Relaxed surfaces of WTi3O9 (C2)

Miller indices refer to the conventional cell with roughly a = 23.3 Å, b = 4.7 Å, c = 5.4 Å, beta = 108.2°. A slab's termination, or an adsorbate's site, needn't be the most stable one. Unless it was free, the lattice is the bulk crystal's, which may come from another functional.

A (100) slab with H added as an adsorbate (HO36Ti12W4, net moment 1 μB), relaxed in r2SCAN+U with the first 16 atoms held:
53
Lattice="4.7125 5.4249 0 -4.7125 5.4249 0 0 0 24.7128" pbc="T T F"
O 2.161 2.84 6.133
O 2.159 8.266 6.133
O -2.147 5.551 6.16
O 2.565 5.552 6.161
Ti -1.351 4.105 6.916
Ti 3.362 4.109 6.915
Ti -3.341 6.84 6.866
Ti 1.369 6.841 6.868
O -0.294 2.393 7.526
O -4.403 5.099 7.521
O 0.309 5.101 7.521
O -0.294 7.817 7.527
O -2.043 3.997 8.598
O 2.67 3.997 8.597
O -2.658 6.714 8.588
O 2.054 6.714 8.588
Ti -3.643 5.087 9.228
Ti 1.091 5.106 9.22
Ti -1.074 7.746 9.233
Ti -1.111 2.305 9.295
O -0.312 0.758 9.993
O 0.391 3.462 9.991
O -0.33 6.182 9.97
O 0.352 8.884 9.962
O -1.996 2.391 11.018
O -2.656 5.072 11.034
O -2.045 7.855 11.039
O 2.052 5.088 11.054
W 1.174 3.387 11.783
Ti -1.234 6.035 11.818
W 1.137 8.799 11.823
Ti 3.494 6.067 11.908
O 0.313 1.928 12.252
O -0.205 4.568 12.272
O 0.328 7.298 12.251
O -0.24 10.065 12.309
O -1.878 6.454 13.496
O 1.965 3.66 13.566
O -2.798 3.751 13.639
O 2.989 6.423 13.739
O 0.264 5.334 14.912
Ti -1.16 6.597 15.108
W 1.286 3.899 15.232
O -0.164 8.157 15.166
W -3.317 3.853 15.344
Ti 3.446 6.508 15.424
O -0.075 2.714 15.528
O -4.528 5.317 15.614
O -2.037 5.03 15.963
O 2.42 4.9 16.22
O -2.48 7.636 16.159
O 2.157 7.806 16.159
H -3.175 7.002 16.393
